Relaxed structures: amorphous SiO2/HfO2 with an oxide layer of 75% Ba and 25% Bi

Each slab has the added oxide between SiO2 below and HfO2 above. Learned potentials melted, quenched and relaxed it. DFT then relaxed only its middle, for up to 12 steps.

A slab (Ba6Bi2Hf24O105Si24), relaxed in r2SCAN:
161
Lattice="10.5 0 0 0 10.5 0 0 0 30" pbc="T T F"
O 7.79 6.24 5.366
O 4.939 6.402 5.418
O 10.41 6.859 5.356
O 6.233 4.165 5.591
O 9.533 4.225 5.696
O 2.525 7.428 5.741
O 0.733 9.463 5.727
O 2.498 0.951 5.906
Si 6.339 5.727 5.921
Si 9.263 5.832 5.949
O 10.414 1.648 6.013
O 7.831 2.153 5.988
O 5.089 1.95 6.15
Si 0.988 7.881 6.076
Si 1.001 0.464 6.354
Si 9.294 2.764 6.422
Si 6.422 2.822 6.459
Si 3.802 6.824 6.533
Si 3.625 1.691 6.818
O 2.949 3.075 7.304
O 6.349 5.993 7.528
O 4.55 7.909 7.498
O 3.467 5.588 7.566
O 9.305 6.053 7.573
O 0.857 7.606 7.679
O 1.061 4.887 7.916
O 0.977 0.293 7.96
O 9.174 3.035 8.046
O 6.599 3.22 8.046
O 7.126 8.416 8.003
O 3.947 0.714 8.051
Si 2.572 4.368 8.179
Si 5.906 7.375 8.233
Si 0.24 6.236 8.309
O 9.079 9.995 8.691
O 6.504 0.295 8.796
Si 7.905 3.385 9.023
Si 7.565 9.588 9.022
Ba 2.881 8.97 9.111
Si 10.489 0.022 9.348
Si 5.036 0.775 9.374
O 2.885 4.259 9.706
O 7.574 4.84 9.736
O 5.387 7.439 9.759
O 10.398 6.287 9.862
O 5.298 2.216 10.097
O 0.054 1.364 10.216
O 8.31 2.535 10.342
O 0.481 9.243 10.298
O 4.429 10.264 10.398
O 7.465 8.844 10.501
O 0.042 3.982 11.129
Si 6.253 7.913 11.089
Si 9.754 2.456 11.22
O 2.469 7.765 11.189
Si 7.291 5.021 11.336
Si 10.161 5.577 11.325
Si 1.052 8.307 11.635
Si 5.486 2.409 11.7
Ba 3.524 5.477 11.674
O 6.465 6.395 11.667
O 6.42 3.774 11.935
O 8.7 5.401 12.015
O 0.254 6.916 12.158
O 5.479 8.692 12.22
O 5.945 1.008 12.401
O 4.105 2.85 12.37
O 9.444 1.962 12.666
O 1.14 9.424 12.83
Si 5.278 10.102 13.047
O 1.922 1.617 13.085
O 3.657 10.151 13.343
Si 2.091 0.064 13.544
Si 2.998 2.806 13.596
O 2.494 4.319 13.703
O 6.045 9.911 14.412
Ba 8.151 0.908 14.722
O 3.584 2.308 15.008
O 1.695 10.485 15.141
O 9.012 9.249 15.628
Bi 1.31 1.953 16.092
Ba 4.262 4.895 16.154
Ba 0.708 8.109 16.286
Ba 4.339 10.009 16.293
O 6.414 0.856 16.85
O 6.11 6.57 17.05
Bi 7.692 8.531 17.024
O 2.9 6.858 17.206
O 10.069 1.442 17.259
O 2.692 1.492 17.517
O 9.195 7.089 17.459
O 6.165 3.881 17.707
Hf 6.26 2.073 18.296
Hf 6.252 5.816 18.787
O 8.486 9.812 18.813
O 4.109 4.866 18.91
O 0.897 7.743 18.92
O 4.156 9.917 18.926
O 8.251 4.899 19.05
Hf 9.674 0.933 19.124
O 0.958 5.193 19.087
Hf 2.727 6.5 19.107
O 1.028 0.041 19.238
Hf 9.68 6.467 19.284
Hf 2.914 0.927 19.418
O 7.798 1.986 19.536
O 4.757 2.038 19.625
O 4.833 7.17 19.649
O 7.56 7.293 19.635
O 10.068 2.625 20.239
O 2.477 2.623 20.452
Hf 8.219 3.703 20.582
Hf 4.269 3.783 20.574
Hf 4.435 8.867 20.598
Hf 0.96 8.959 20.584
Hf 8.062 8.965 20.628
Hf 0.999 3.964 20.663
O 2.639 7.819 20.723
O 9.776 7.776 20.85
O 6.233 4.496 20.861
O 2.742 5.081 21.145
O 6.243 9.803 21.074
O 9.671 10.328 21.093
O 9.729 5.037 21.154
O 2.788 10.287 21.155
O 0.984 3.787 22.765
O 4.482 3.786 22.765
O 7.983 3.786 22.766
O 0.981 9.037 22.766
O 4.483 9.037 22.768
O 7.983 9.037 22.768
O 0.984 1.062 22.961
O 4.486 1.061 22.96
O 7.983 1.06 22.965
O 0.986 6.312 22.958
O 4.482 6.311 22.961
O 7.984 6.31 22.965
Hf 2.734 5.197 23.25
Hf 6.232 5.198 23.25
Hf 9.735 5.198 23.249
Hf 2.733 10.449 23.25
Hf 6.233 10.447 23.255
Hf 9.734 10.447 23.253
Hf 0.985 2.534 24.348
Hf 4.484 2.532 24.348
Hf 7.983 2.533 24.35
Hf 0.985 7.782 24.348
Hf 4.483 7.782 24.351
Hf 7.984 7.782 24.351
O 2.733 3.826 24.721
O 6.229 3.824 24.72
O 9.734 3.824 24.719
O 2.73 9.076 24.72
O 6.233 9.075 24.726
O 9.734 9.072 24.723
O 2.735 1.385 24.775
O 6.233 1.385 24.779
O 9.734 1.385 24.775
O 2.734 6.635 24.777
O 6.232 6.636 24.774
O 9.737 6.633 24.774

A slab (Ba6Bi2Hf24O105Si24), relaxed in r2SCAN:
161
Lattice="10.5 0 0 0 10.5 0 0 0 30" pbc="T T F"
O 7.074 5.351 5.423
O 8.519 3.264 5.494
O 4.987 6.878 5.582
O 9.658 9.838 5.614
O 0.181 1.954 5.762
O 0.359 4.674 5.774
O 10.15 7.222 5.785
O 5.812 2.971 5.861
O 3.707 4.437 5.897
O 2.232 6.563 5.852
O 7.643 7.976 5.863
Si 7.146 3.866 6.091
Si 6.57 6.749 6.073
Si 9.993 3.36 6.185
Si 3.713 6.039 6.245
Si 9.18 8.419 6.29
Si 0.029 0.477 6.413
Si 0.732 6.16 6.354
O 3.584 1.677 6.506
Si 4.358 3.107 6.595
O 1.559 10.446 6.622
Si 2.772 0.63 7.464
O 7.267 3.893 7.716
O 6.54 6.491 7.661
O 9.819 3.483 7.796
O 3.912 6.239 7.849
O 9.779 0.637 7.858
O 9.44 8.628 7.909
O 0.684 6.24 7.984
O 3.672 9.899 8.066
O 4.418 3.445 8.165
O 2.139 1.494 8.692
Si 8.556 4.02 8.671
Si 5.299 6.483 8.673
Si 9.726 9.904 8.934
O 8.817 5.601 8.994
Si 10.27 6.255 9.418
O 4.998 7.913 9.448
Si 4.225 9.369 9.474
Si 4.931 3.72 9.648
O 5.523 5.259 9.738
O 0.605 9.687 9.742
Ba 1.049 3.19 9.965
O 8.653 3.158 9.977
O 8.575 10.249 10.012
O 5.936 2.51 10.142
O 5.299 10.425 10.066
O 9.51 7.488 10.341
O 0.706 5.6 10.495
O 3.045 9.354 10.604
O 3.732 3.673 10.753
Si 5.645 1.151 11.018
Si 1.597 9.983 10.976
O 1.458 1.01 11.538
Si 8.38 10.344 11.607
O 6.985 0.68 11.846
Si 9.083 7.411 11.881
O 4.561 1.598 12.155
Ba 7.936 3.309 12.213
O 8.345 8.84 12.223
Si 4.176 3.22 12.321
O 1.137 9.189 12.31
O 9.47 0.711 12.42
O 0.064 3.041 12.548
O 8.037 6.291 12.537
O 5.487 4.064 12.695
Si 0.427 1.496 12.765
O 10.339 7.095 12.88
Ba 4.156 6.274 13.002
O 2.986 3.681 13.258
Si 0.759 8.262 13.547
O 0.941 1.196 14.232
Si 7.864 6.065 14.168
Ba 0.998 4.599 14.313
O 1.998 7.603 14.284
O 8.414 4.563 14.526
O 6.338 6.406 14.529
O 10.244 9.019 14.637
O 8.865 6.868 15.174
O 3.724 6.066 15.692
Si 9.335 8.269 15.8
O 7.394 2.256 16.018
Ba 10.044 0.846 16.148
Bi 5.445 1.529 16.119
O 8.103 9.166 16.298
Hf 5.46 6.326 16.396
Hf 8.417 3.927 16.458
O 10.386 3.468 16.634
Ba 2.612 8.196 16.713
O 5.515 8.245 16.843
O 4.424 3.12 16.93
O 6.917 5.063 16.907
O 10.414 8.104 17.017
O 5.748 0.496 18.045
Hf 6.857 9.155 18.106
O 9.107 5.166 18.297
O 1.177 10.193 18.321
O 1.639 5.091 18.396
O 4.736 5.558 18.357
O 8.59 2.712 18.482
Hf 3.369 3.874 18.474
O 8.653 10.43 18.489
O 1.882 2.478 18.672
Hf 0.035 3.653 18.72
Hf 10.065 9.009 18.848
O 8.281 7.858 18.889
Bi 6.528 3.735 18.96
O 5.762 8.155 19.457
O 4.465 2.68 19.619
O 3.038 7.519 19.657
Hf 1.533 0.862 19.913
Hf 8.788 6.229 19.917
Hf 8.569 1.221 20.046
O 0.034 7.433 20.008
Hf 5.232 0.89 20.077
O 10.404 2.167 20.148
Hf 1.65 6.21 20.084
Hf 4.803 6.65 20.058
O 3.381 0.074 20.44
O 6.891 5.35 20.393
O 6.868 2.251 20.462
O 10.399 4.9 20.501
O 3.31 4.971 20.504
O 10.343 10.188 20.545
O 6.928 10.26 20.475
O 1.623 0.941 22.159
O 5.128 0.938 22.159
O 8.626 0.941 22.162
O 1.622 6.192 22.161
O 5.127 6.188 22.156
O 8.628 6.189 22.156
O 5.126 3.661 22.349
O 1.626 3.662 22.356
O 8.627 3.661 22.358
O 1.625 8.914 22.358
O 5.127 8.91 22.352
O 8.625 8.912 22.353
Hf 3.376 4.776 22.64
Hf 6.877 4.775 22.639
Hf 10.377 4.777 22.644
Hf 3.377 10.026 22.641
Hf 6.876 10.027 22.643
Hf 10.374 10.028 22.645
Hf 1.626 2.189 23.745
Hf 5.126 2.19 23.742
Hf 8.625 2.19 23.748
Hf 1.625 7.44 23.746
Hf 5.126 7.438 23.742
Hf 8.625 7.439 23.742
O 3.375 0.893 24.114
O 6.876 0.895 24.118
O 10.376 0.895 24.119
O 3.378 6.143 24.114
O 6.877 6.144 24.112
O 10.374 6.145 24.119
O 3.377 3.335 24.167
O 6.872 3.338 24.169
O 10.376 3.338 24.172
O 3.377 8.585 24.169
O 6.875 8.586 24.169
O 10.373 8.588 24.17

A slab (Ba6Bi2Hf24O105Si24), relaxed in r2SCAN:
161
Lattice="10.5 0 0 0 10.5 0 0 0 29" pbc="T T F"
O 1.726 0.815 5.024
O 8.563 4.352 5.078
O 9.904 9.843 5.145
O 4.494 1.259 5.223
O 8.873 7.211 5.157
O 7.326 1.817 5.348
O 9.898 2.016 5.382
O 2.766 3.223 5.405
O 5.592 3.574 5.629
Si 0.227 0.651 5.686
Si 2.967 1.622 5.716
Si 8.208 5.837 5.733
O 6.58 5.995 5.686
Si 8.563 2.838 5.763
Si 5.797 2.002 5.891
O 1.761 5.754 5.91
Si 9.53 8.482 5.973
Si 2.728 4.519 6.359
Si 5.654 4.928 6.495
O 0.451 7.987 6.527
O 4.114 5.325 6.62
Si 1.43 6.865 7.061
O 8.553 8.902 7.186
O 0.432 0.506 7.302
O 2.876 1.287 7.31
O 8.64 5.703 7.304
O 8.455 3.114 7.377
O 5.712 1.647 7.462
O 2.737 7.598 7.691
O 2.188 3.916 7.774
O 6.353 4.644 7.941
Si 7.969 4.474 8.151
Si 1.719 0.686 8.285
O 0.811 6.047 8.313
O 6.681 10.021 8.604
Si 8.082 9.222 8.683
Si 6.092 1.063 8.942
O 1.979 9.741 8.929
Si 1.51 4.742 8.986
Si 2.845 8.397 9.055
O 7.882 7.689 9.258
O 4.37 8.645 9.42
O 1.5 1.677 9.528
O 8.256 4.952 9.644
O 6.736 2.311 9.813
O 0.358 3.949 9.754
O 8.999 9.867 9.862
O 4.888 0.6 9.956
O 2.778 5.005 10.028
O 9.466 1.762 10.248
Si 8 6.441 10.267
O 2.211 7.493 10.256
Si 0.372 2.486 10.46
Si 4.542 9.661 10.708
O 6.559 6.342 11.021
Si 8.915 0.481 11.078
Si 2.785 6.223 11.107
O 9.146 6.63 11.401
Si 6.994 2.489 11.539
O 3.23 9.938 11.534
Ba 3.386 2.178 11.586
O 5.717 8.871 11.554
O 7.442 0.858 11.678
O 0.891 2.442 11.942
O 4.157 6.631 11.854
Si 5.679 7.276 11.998
O 8.157 3.469 12.077
Ba 0.86 8.717 12.142
O 1.647 5.94 12.195
O 9.671 0.017 12.405
O 5.663 2.671 12.41
Bi 8.703 5.556 13.181
O 6.216 7.234 13.499
O 2.68 4.01 13.742
Si 1.577 5.171 13.686
O 0.033 4.621 13.824
O 9.611 7.548 13.933
Ba 7.496 9.65 14.028
Ba 0.018 1.956 14.28
O 4.122 0.083 14.392
O 1.396 9.727 14.543
O 1.798 6.433 14.699
Ba 4.642 2.654 14.992
Si 2.832 10.191 15.247
Ba 4.303 6.744 15.262
Bi 0.281 7.939 15.598
O 8.187 1.387 15.778
O 2.458 1.145 16.017
O 3.141 8.935 16.286
O 8.728 8.86 16.256
O 3.757 4.562 16.447
Hf 7.92 1.629 17.621
O 6.658 3.301 17.777
O 9.194 3.356 17.777
O 9.286 6.513 17.778
O 6.724 6.628 17.799
O 1.425 3.244 17.858
O 1.549 6.682 17.947
O 4.001 6.843 17.869
Hf 8.001 8.267 17.932
O 1.31 10.07 17.941
O 6.963 10.176 17.933
Hf 2.454 1.396 18.003
Hf 2.851 4.931 18.071
Hf 8.066 4.959 18.284
Hf 2.839 8.508 18.289
O 3.892 10.49 18.448
O 3.91 2.667 18.475
O 9.425 1.191 19.004
Hf 0.089 3.216 19.342
O 9.48 8.531 19.285
Hf 5.466 3.287 19.44
Hf 0.162 6.642 19.381
Hf 5.355 6.716 19.385
Hf 5.588 10.083 19.442
Hf 0.12 10.165 19.495
O 4.259 4.976 19.561
O 4.284 8.433 19.736
O 9.428 4.932 19.754
O 1.4 1.452 19.873
O 6.427 1.462 19.864
O 1.418 4.897 19.877
O 6.766 4.962 19.886
O 1.469 8.4 19.93
O 6.779 8.374 19.852
O 0.286 3.178 21.55
O 5.536 3.178 21.556
O 0.284 6.679 21.551
O 5.534 6.68 21.556
O 0.284 10.177 21.551
O 5.533 10.179 21.557
O 2.815 3.179 21.749
O 2.813 6.678 21.75
O 8.063 3.179 21.753
O 8.062 6.681 21.754
O 2.812 10.179 21.75
O 8.061 10.18 21.753
Hf 1.701 1.429 22.034
Hf 6.95 1.43 22.041
Hf 1.702 4.927 22.034
Hf 6.952 4.929 22.04
Hf 1.7 8.428 22.034
Hf 6.948 8.43 22.043
Hf 4.287 3.177 23.14
Hf 9.539 3.178 23.138
Hf 4.285 6.677 23.14
Hf 9.537 6.679 23.137
Hf 4.284 10.178 23.141
Hf 9.537 10.178 23.137
O 0.332 1.429 23.505
O 5.581 1.428 23.513
O 0.333 4.926 23.505
O 5.582 4.928 23.51
O 0.332 8.429 23.508
O 5.58 8.428 23.515
O 3.14 1.429 23.563
O 8.392 1.43 23.566
O 3.141 4.928 23.564
O 8.393 4.931 23.565
O 3.139 8.428 23.562
O 8.393 8.431 23.566

A slab (Ba6Bi2Hf24O105Si24), relaxed in r2SCAN:
161
Lattice="10.5 0 0 0 10.5 0 0 0 30" pbc="T T F"
O 9.453 1.031 5.418
O 2.692 1.472 5.43
O 0.976 9.902 5.41
O 9.105 8.671 5.616
O 3.424 9.337 5.603
O 3.265 4.152 5.652
O 4.354 6.725 5.676
O 8.498 3.562 5.799
Si 9.963 10.041 5.929
O 0.69 3.065 6.048
Si 2.359 10.477 6.025
O 5.934 4.643 6.088
O 8.193 6.123 6.143
Si 9.647 2.476 6.213
Si 2.338 2.895 6.18
Si 4.397 5.188 6.291
Si 4.208 8.184 6.423
Si 7.524 4.675 6.528
Si 8.807 7.499 6.749
O 5.645 8.907 6.701
O 10.143 7.243 7.613
O 9.979 10.101 7.551
O 2.252 0.192 7.657
O 2.799 2.696 7.737
O 9.347 2.107 7.776
O 3.351 7.867 7.776
O 7.481 0.161 7.903
O 3.961 5.355 7.859
O 7.769 8.031 7.856
Si 6.704 9.219 7.886
O 7.533 4.379 8.114
Si 9.003 0.622 8.333
Si 2.952 1.328 8.601
Si 3.072 6.487 8.611
O 1.5 6.109 8.745
O 4.458 0.77 8.865
Si 0.015 6.67 9.11
O 5.979 9.288 9.381
Si 8.037 4.592 9.627
O 9.338 5.598 9.581
Si 5.447 0.207 9.981
O 9.155 0.686 9.953
O 3.774 6.68 10.037
O 6.636 1.293 10.1
O 2.49 1.678 10.134
O 8.51 3.187 10.29
O 0.247 7.643 10.392
O 6.687 4.991 10.473
Si 8.055 1.681 10.683
O 4.689 3.076 10.902
O 4.543 0.416 11.326
Si 3.666 1.842 11.327
Si 5.645 4.262 11.506
Si 3.816 6.721 11.642
Si 1.115 8.077 11.746
O 1.763 9.504 11.714
O 4.555 5.322 12.125
O 2.214 6.827 12.077
O 8.069 1.475 12.265
O 4.649 7.935 12.251
Ba 0.499 1.207 12.459
O 2.957 2.076 12.718
O 6.549 3.611 12.702
O 0.122 7.935 13.057
Si 7.859 2.759 13.322
O 9.287 3.415 13.341
Bi 3.995 9.27 13.706
O 5.753 10.329 13.743
Ba 0.373 5.286 13.794
O 8.157 8.03 13.899
Si 9.636 8.76 14.111
O 9.789 10.321 14.123
Ba 4.429 3.212 14.631
O 7.305 2.208 14.76
O 8.747 5.636 15.165
Si 8.36 7.147 15.306
O 4.629 7.926 15.405
Bi 6.776 0.206 15.458
O 0.97 3.756 15.588
O 5.575 5.245 15.608
O 9.734 8.084 15.66
Si 5.582 6.743 16.128
O 5.088 1.147 16.216
O 7.08 7.442 16.248
O 2.496 6.356 16.254
O 2.416 9.795 16.411
Ba 9.061 3.739 16.807
O 3.239 2.911 17.006
Hf 1.975 4.622 17.024
Hf 3.204 8.082 17.123
Hf 3.367 0.868 17.435
O 0.191 5.329 17.709
O 4.949 6.819 17.662
O 4.441 9.525 17.997
Ba 5.803 3.195 18.109
Ba 0.029 9.755 18.066
O 1.887 0.892 18.804
O 7.416 5.151 18.831
O 2.043 8.001 18.827
O 7.086 0.965 18.889
O 2.343 5.074 19.02
O 4.388 1.387 19.218
O 6.806 8.389 19.284
Hf 0.572 6.27 19.42
Hf 5.963 6.46 19.48
O 9.688 7.723 19.47
Hf 5.689 10.142 19.487
O 9.039 2.861 19.585
O 5.024 4.639 19.943
O 9.346 10.202 20.32
Hf 8.211 1.352 20.548
Hf 2.834 1.136 20.585
Hf 8.261 4.546 20.587
O 10.077 5.169 20.613
O 4.336 6.983 20.561
Hf 3.272 4.92 20.737
Hf 2.884 8.37 20.74
Hf 8.313 8.495 20.684
O 4.185 9.935 20.806
O 2.385 3.057 21.075
O 7.268 6.519 21.123
O 7.075 2.982 21.24
O 1.83 6.572 21.177
O 1.696 10.019 21.197
O 6.937 10.107 21.203
O 3.025 1.297 22.832
O 8.276 1.296 22.834
O 3.025 4.791 22.831
O 8.274 4.793 22.835
O 3.023 8.296 22.828
O 8.272 8.294 22.833
O 0.497 1.299 23.029
O 5.747 1.292 23.022
O 0.495 4.795 23.026
O 5.746 4.789 23.027
O 0.495 8.296 23.028
O 5.745 8.29 23.025
Hf 1.614 3.047 23.317
Hf 6.864 3.041 23.315
Hf 1.609 6.545 23.312
Hf 6.86 6.54 23.316
Hf 1.611 10.047 23.314
Hf 6.862 10.042 23.315
Hf 4.279 1.29 24.416
Hf 9.528 1.296 24.419
Hf 4.276 4.788 24.416
Hf 9.527 4.793 24.419
Hf 4.274 8.29 24.413
Hf 9.524 8.294 24.418
O 0.176 3.047 24.845
O 2.984 3.045 24.792
O 5.426 3.037 24.841
O 8.233 3.044 24.792
O 0.172 6.543 24.841
O 2.98 6.546 24.783
O 5.421 6.539 24.84
O 8.229 6.547 24.791
O 0.172 10.046 24.84
O 2.981 10.042 24.788
O 5.423 10.041 24.837
O 8.23 10.044 24.79

A slab (Ba6Bi2Hf24O105Si24), relaxed in r2SCAN:
161
Lattice="10.5 0 0 0 10.5 0 0 0 30" pbc="T T F"
O 9.097 1.572 5.304
O 8.231 4.339 5.393
O 7.171 6.848 5.394
O 8.261 9.441 5.45
O 0.413 10.182 5.693
Si 9.341 0.075 5.955
O 3.192 10.084 6.045
Si 8.939 3.014 6.096
O 5.529 4.785 6.064
Si 7.1 5.345 6.074
Si 7.196 8.347 6.082
O 5.653 8.899 6.1
O 5.599 0.946 6.278
O 2.897 3.779 6.517
O 10.487 3.394 6.607
Si 4.717 10.113 6.665
Si 1.708 10.411 6.677
O 1.726 1.472 7.115
O 7.702 2.66 7.12
Si 4.393 4.19 7.123
Si 1.526 3.075 7.181
Si 6.295 1.896 7.417
O 9.164 0.213 7.573
O 7.541 5.536 7.634
O 7.702 8.119 7.611
O 5.116 2.912 7.819
O 1.435 9.415 7.933
O 4.487 10.1 8.274
O 4.138 5.215 8.356
O 6.744 0.899 8.608
Si 7.386 6.855 8.578
O 1.603 3.578 8.714
O 3.185 7.549 8.784
Si 8.28 0.438 8.893
O 5.848 6.997 9.077
Si 2.095 8.671 9.222
Si 4.333 6.52 9.297
Si 4.147 0.143 9.749
O 8.457 6.594 9.747
O 9.125 1.413 9.837
O 3.728 1.699 9.924
O 7.83 9.714 10
O 0.924 8.054 10.101
Si 1.133 3.812 10.223
O 2.854 9.763 10.193
O 0.221 5.144 10.369
O 0.674 2.382 10.823
O 5.284 10.28 10.812
O 2.598 3.992 10.928
Si 9.435 6.037 10.923
O 4.347 6.502 10.928
Si 10.092 1.211 11.144
Si 3.462 2.642 11.222
Si 6.776 9.747 11.263
O 0.095 10.169 11.285
Si 0.425 8.566 11.611
O 9.791 7.366 11.813
O 6.369 8.245 11.831
O 8.749 4.971 11.891
O 4.779 3.071 12.066
Si 5.44 6.893 12.138
O 7.162 0.331 12.406
O 6.335 5.596 12.402
O 9.402 1.666 12.506
O 2.819 1.835 12.518
O 1.561 8.318 12.698
O 7.254 3.075 12.877
Si 7.572 4.679 12.994
Ba 3.503 9.767 13.115
Si 7.922 1.609 13.18
Bi 2.681 5.781 13.392
O 4.445 7.215 13.389
Si 4.062 2.562 13.504
O 9.503 9.331 14.005
O 3.523 3.875 14.28
O 4.629 1.363 14.354
O 8.005 5.124 14.454
O 8.034 1.427 14.754
Ba 9.765 7.153 14.899
O 1.815 6.188 15.133
Bi 9.976 0.075 15.57
Ba 6.263 0.128 16.156
Ba 7.675 3.612 16.602
O 0.533 8.907 16.796
O 8.538 9.512 16.843
Ba 2.974 3.403 16.931
O 9.801 2.269 17.075
Ba 2.81 7.681 17.086
O 5.29 2.225 17.33
O 4.732 9.262 17.461
O 4.226 5.533 17.58
Hf 9.722 8.889 18.362
O 8.757 7.042 18.638
O 1.614 1.166 18.74
Hf 10.32 2.215 18.908
O 9.055 4.074 18.934
O 1.122 4.142 18.973
O 0.84 7.366 19.024
O 9.572 0.296 19.121
O 6.654 0.401 19.056
O 6.456 3.985 19.063
Hf 5.391 2.132 19.28
Hf 5.03 5.496 19.325
O 5.924 7.388 19.267
Hf 5.149 9.355 19.341
Hf 10.12 5.693 19.432
O 3.912 3.514 19.651
O 3.268 8.808 19.784
O 4.167 0.672 20.025
Hf 2.233 0.421 20.44
O 3.382 5.948 20.408
O 8.811 8.924 20.418
Hf 8.015 0.33 20.576
O 8.957 2.19 20.61
Hf 7.777 3.903 20.637
Hf 2.281 4.091 20.613
Hf 7.534 7.371 20.57
Hf 2.049 7.527 20.645
O 8.834 5.735 20.929
O 1.384 2.247 21.073
O 6.446 2.254 21.084
O 6.32 5.605 21.114
O 0.963 5.699 21.1
O 6.39 9.206 21.101
O 1.122 9.307 21.111
O 2.314 0.466 22.737
O 7.566 0.473 22.744
O 2.316 3.969 22.739
O 7.566 3.963 22.744
O 2.315 7.467 22.742
O 7.565 7.468 22.743
O 5.038 0.469 22.933
O 10.287 0.467 22.933
O 5.038 3.967 22.937
O 10.288 3.969 22.935
O 5.039 7.467 22.938
O 10.287 7.468 22.936
Hf 0.902 2.218 23.219
Hf 6.155 2.218 23.229
Hf 0.903 5.719 23.225
Hf 6.152 5.717 23.227
Hf 0.903 9.218 23.223
Hf 6.153 9.219 23.224
Hf 3.566 0.466 24.323
Hf 8.819 0.467 24.327
Hf 3.566 3.966 24.325
Hf 8.818 3.967 24.328
Hf 3.567 7.466 24.326
Hf 8.817 7.467 24.327
O 2.272 2.219 24.692
O 7.523 2.221 24.707
O 9.966 2.216 24.748
O 2.272 5.718 24.7
O 7.523 5.719 24.7
O 2.272 9.222 24.698
O 4.713 9.217 24.748
O 7.523 9.221 24.698
O 4.713 2.215 24.751
O 4.714 5.716 24.751
O 9.965 5.718 24.751
O 9.965 9.218 24.751

A slab (Ba6Bi2Hf24O105Si24), relaxed in r2SCAN:
161
Lattice="10.5 0 0 0 10.5 0 0 0 30" pbc="T T F"
O 8.393 4.509 5.338
O 8.244 7.063 5.328
O 7.973 9.884 5.412
O 0.347 5.81 5.549
O 7.394 2.097 5.68
O 5.726 4.216 5.813
O 3.001 4.612 5.842
Si 9.213 5.822 5.864
O 9.852 1.128 6.016
Si 7.237 3.66 6.117
Si 8.248 0.815 6.189
Si 8.273 8.459 6.169
O 0.649 3.451 6.26
O 4.195 2.248 6.449
Si 1.443 4.853 6.352
Si 4.308 3.884 6.536
O 9.821 8.393 6.606
Si 0.405 1.994 6.896
O 1.873 1.411 7.147
O 1.326 9.439 7.416
Si 3.43 1.327 7.537
O 9.158 5.789 7.491
O 7.431 8.527 7.585
O 3.8 10.243 7.641
O 7.784 0.582 7.742
O 7.485 3.846 7.729
O 1.698 5.361 7.883
Si 0.031 8.687 8.009
O 4.382 4.26 8.14
O 3.086 7.684 8.203
O 10.147 2.132 8.292
Si 2.68 9.255 8.264
Si 8.338 4.94 8.587
Si 7.905 9.722 8.623
Si 1.965 6.646 8.822
O 0.535 7.417 8.879
O 3.798 1.893 9.009
O 9.495 9.501 8.953
O 1.783 3.375 9.357
Si 3.469 3.491 9.376
O 9.557 4.249 9.507
Si 0.192 3.024 9.55
O 7.462 5.775 9.662
O 2.4 9.813 9.784
O 7.178 9.901 9.987
O 2.336 6.05 10.261
Ba 5.929 1.555 10.513
O 4.192 3.714 10.736
O 10.4 2.244 10.943
O 4.603 9.755 11.239
Si 7.285 6.263 11.259
Si 3.025 10.23 11.252
O 6.179 7.472 11.389
O 3.01 1.336 11.571
Ba 9.975 8.948 11.739
Si 2.39 5.583 11.845
O 8.691 6.706 11.896
Bi 8.966 3.281 12.139
O 1.969 4.001 12.085
O 6.747 4.918 12.077
Si 5.56 8.751 12.193
O 2.134 9.427 12.299
O 7.802 1.546 12.358
O 3.866 5.905 12.4
Si 2.793 2.646 12.592
O 1.436 6.613 12.66
O 6.792 9.692 12.723
O 4.224 2.967 13.341
O 4.62 8.348 13.418
Si 7.636 0.355 13.478
Bi 5.166 4.896 13.588
O 1.865 1.999 13.804
Hf 2.526 8.156 13.853
O 9.052 10.264 13.948
O 9.515 3.074 14.153
Ba 9.847 6.062 14.289
O 0.606 8.45 14.451
O 6.738 0.962 14.701
O 1.543 4.468 14.782
O 3.343 6.635 15.112
Hf 0.578 2.7 15.192
O 3.097 9.386 15.348
Si 2.585 5.309 15.716
Ba 3.653 1.414 15.839
O 8.843 7.752 15.849
Hf 9.898 9.416 15.768
O 0.506 0.914 16.22
O 3.652 4.244 16.248
Si 6.882 0.557 16.285
O 6.003 7.129 16.315
Hf 4.507 8.393 16.378
O 8.258 10.365 16.627
O 7.809 4.85 16.672
O 1.505 6.059 16.696
O 5.569 10.156 16.656
O 10.354 3.911 16.88
O 6.79 1.951 17.158
Hf 7.694 6.779 17.254
Hf 8.383 3.178 17.672
Si 0.493 5.235 17.659
O 0.189 9.127 17.729
O 9.845 6.298 18.064
O 3.832 8.309 18.165
O 2.334 1.597 18.259
Hf 0.585 0.524 18.368
Ba 5.014 4.473 18.359
O 9.544 1.734 18.496
O 8.128 8.323 18.74
O 1.469 4.69 18.814
O 6.769 6.119 18.951
O 7.617 3.658 19.355
Hf 9.841 8.019 19.438
Ba 7.187 0.256 19.602
O 2.186 10.125 19.975
Hf 3.433 8.519 20.095
O 10 10.059 20.124
Hf 2.883 1.641 20.213
O 3.829 6.296 20.171
O 4.532 2.739 20.348
Hf 2.199 5.189 20.541
Hf 7.683 5.391 20.504
O 9.459 6.168 20.562
O 1.343 7.03 20.723
O 4.929 9.672 20.73
O 1.561 2.889 20.883
O 6.867 6.998 21.602
O 9.147 8.271 21.733
O 8.617 4.095 21.957
O 3.492 4.601 22.065
Hf 9.917 10.131 22.139
O 3.509 1.221 22.225
O 6.123 1.219 22.174
O 8.83 1.324 22.202
O 6.02 4.666 22.183
O 3.559 8.071 22.189
O 0.738 4.694 22.408
Hf 0.068 6.69 22.39
Hf 4.999 2.948 22.56
Hf 5.105 6.481 22.59
O 0.809 1.035 22.732
Hf 10.167 2.892 22.667
O 0.831 8.638 22.938
Hf 4.906 10.16 22.903
Hf 7.681 7.902 23.262
O 5.705 8.429 23.392
Hf 7.592 4.594 23.586
O 8.984 6.327 23.598
Hf 7.459 1.281 23.739
Hf 2.285 4.697 23.71
O 8.419 9.802 23.701
Hf 2.526 8.043 23.847
Hf 2.385 1.417 23.871
O 3.632 3.018 24.101
O 6.353 3.033 24.069
O 3.71 6.309 24.11
O 6.554 6.268 24.088
O 8.828 2.951 24.22
O 1.256 6.452 24.151
O 1.155 3.027 24.273
O 3.086 9.998 24.296
O 5.843 0.338 24.478
